Relaxed crystal structures

KNaC2 (Pnma), relaxed in r2SCAN:
{"group": "Pnma", "cell": {"a": 7.341, "b": 5.466, "c": 7.585}, "sites": [["K", "4c", 0.003, 0.25, 0.1924], ["Na", "4c", 0.1411, 0.25, 0.5992], ["C", "8d", 0.2154, 0.6351, 0.4114]]}

K8Na7MoC16 (Pm), relaxed in r2SCAN:
{"group": "Pm", "cell": {"a": 7.278, "b": 10.786, "c": 7.489, "beta": 90.31}, "sites": [["Mo", "1a", 0.1134, 0, 0.6163], ["Na", "1b", 0.1432, 0.5, 0.5981], ["Na", "1a", 0.6286, 0, 0.9008], ["Na", "1b", 0.642, 0.5, 0.9003], ["Na", "2c", 0.8601, 0.2465, 0.4068], ["Na", "2c", 0.3552, 0.2439, 0.0951], ["K", "1a", 0.0105, 0, 0.1646], ["K", "1b", 0.003, 0.5, 0.1969], ["K", "1a", 0.5161, 0, 0.3482], ["K", "1b", 0.4966, 0.5, 0.3026], ["K", "2c", 0.9937, 0.2621, 0.8125], ["K", "2c", 0.4954, 0.251, 0.6923], ["C", "2c", 0.1855, 0.1654, 0.4782], ["C", "2c", 0.2165, 0.271, 0.4062], ["C", "2c", 0.7047, 0.1903, 0.0967], ["C", "2c", 0.7148, 0.3065, 0.092], ["C", "2c", 0.8247, 0.0607, 0.605], ["C", "2c", 0.7847, 0.4419, 0.5841], ["C", "2c", 0.265, 0.0607, 0.8589], ["C", "2c", 0.2875, 0.4418, 0.913]]}

K8Na7RuC16 (Pm), relaxed in r2SCAN:
{"group": "Pm", "cell": {"a": 7.326, "b": 10.723, "c": 7.531, "beta": 90.07}, "sites": [["Ru", "1a", 0.1329, 0, 0.5904], ["Na", "1b", 0.1425, 0.5, 0.5953], ["Na", "1a", 0.632, 0, 0.9041], ["Na", "1b", 0.6417, 0.5, 0.8988], ["Na", "2c", 0.8626, 0.2462, 0.406], ["Na", "2c", 0.3553, 0.2458, 0.0956], ["K", "1a", 0.0015, 0, 0.1745], ["K", "1b", 0.004, 0.5, 0.1916], ["K", "1a", 0.5115, 0, 0.335], ["K", "1b", 0.5015, 0.5, 0.3055], ["K", "2c", 0.9944, 0.253, 0.8113], ["K", "2c", 0.4952, 0.2464, 0.6911], ["C", "2c", 0.1959, 0.1691, 0.4605], ["C", "2c", 0.217, 0.28, 0.4048], ["C", "2c", 0.7055, 0.1909, 0.0982], ["C", "2c", 0.7149, 0.3077, 0.092], ["C", "2c", 0.8094, 0.0592, 0.603], ["C", "2c", 0.787, 0.4415, 0.5855], ["C", "2c", 0.2715, 0.0592, 0.8828], ["C", "2c", 0.2867, 0.4415, 0.9085]]}

K8Na7RuC16 (Pm), relaxed in r2SCAN0:
{"group": "Pm", "cell": {"a": 7.335, "b": 10.718, "c": 7.536, "beta": 89.94}, "sites": [["Ru", "1a", 0.1356, 0, 0.5873], ["Na", "1b", 0.1424, 0.5, 0.5951], ["Na", "1a", 0.6343, 0, 0.9041], ["Na", "1b", 0.6413, 0.5, 0.8993], ["Na", "2c", 0.861, 0.2468, 0.4061], ["Na", "2c", 0.3558, 0.2473, 0.0963], ["K", "1a", 0, 0, 0.1779], ["K", "1b", 0.0032, 0.5, 0.1907], ["K", "1a", 0.5089, 0, 0.3285], ["K", "1b", 0.5019, 0.5, 0.3066], ["K", "2c", 0.9954, 0.2511, 0.81], ["K", "2c", 0.4957, 0.2463, 0.6921], ["C", "2c", 0.198, 0.175, 0.4567], ["C", "2c", 0.217, 0.2855, 0.4048], ["C", "2c", 0.7074, 0.1914, 0.0969], ["C", "2c", 0.7145, 0.3076, 0.0914], ["C", "2c", 0.8031, 0.0586, 0.5992], ["C", "2c", 0.787, 0.4418, 0.5861], ["C", "2c", 0.2751, 0.0586, 0.8908], ["C", "2c", 0.286, 0.4418, 0.9082]]}

K7Na8MoC16 (Pm), relaxed in r2SCAN:
{"group": "Pm", "cell": {"a": 7.411, "b": 10.886, "c": 7.294, "beta": 89.02}, "sites": [["Mo", "1a", 0.0749, 0, 0.3193], ["Na", "1a", 0.172, 0, 0.6937], ["Na", "1b", 0.1518, 0.5, 0.5992], ["Na", "1a", 0.8045, 0, 0.9389], ["Na", "1b", 0.6256, 0.5, 0.8948], ["Na", "2c", 0.8635, 0.2517, 0.3818], ["Na", "2c", 0.3364, 0.2474, 0.1166], ["K", "1b", -0.0164, 0.5, 0.1924], ["K", "1a", 0.5271, 0, 0.2919], ["K", "1b", 0.4926, 0.5, 0.3133], ["K", "2c", 0.9949, 0.2635, 0.8055], ["K", "2c", 0.5159, 0.2411, 0.6957], ["C", "2c", 0.185, 0.1639, 0.4119], ["C", "2c", 0.2206, 0.2772, 0.4436], ["C", "2c", 0.6847, 0.2, 0.0674], ["C", "2c", 0.7011, 0.3138, 0.0871], ["C", "2c", 0.8346, 0.0583, 0.5604], ["C", "2c", 0.7868, 0.4423, 0.5803], ["C", "2c", 0.1681, 0.059, 1.0261], ["C", "2c", 0.28, 0.4423, 0.9227]]}

K7Na8MoC16 (Pm), relaxed in r2SCAN:
{"group": "Pm", "cell": {"a": 7.557, "b": 10.703, "c": 7.599, "beta": 90.08}, "sites": [["Mo", "1a", 0.1717, 0, 0.1944], ["Na", "1a", 0.1212, 0, 0.6031], ["Na", "1b", 0.1365, 0.5, 0.5986], ["Na", "1a", 0.6467, 0, 0.9288], ["Na", "1b", 0.6377, 0.5, 0.8995], ["Na", "2c", 0.8651, 0.2376, 0.4021], ["Na", "2c", 0.3655, 0.2551, 0.0862], ["K", "1b", -0.0003, 0.5, 0.1924], ["K", "1a", 0.5703, 0, 0.3274], ["K", "1b", 0.5114, 0.5, 0.3177], ["K", "2c", 0.9855, 0.2476, 0.84], ["K", "2c", 0.4917, 0.248, 0.6857], ["C", "2c", 0.1918, 0.1752, 0.3457], ["C", "2c", 0.2136, 0.2832, 0.4107], ["C", "2c", 0.6924, 0.2005, 0.1016], ["C", "2c", 0.7102, 0.3169, 0.0994], ["C", "2c", 0.7852, 0.0586, 0.6252], ["C", "2c", 0.7909, 0.4412, 0.5902], ["C", "2c", 0.2736, 0.0598, 0.9105], ["C", "2c", 0.2846, 0.4414, 0.9035]]}
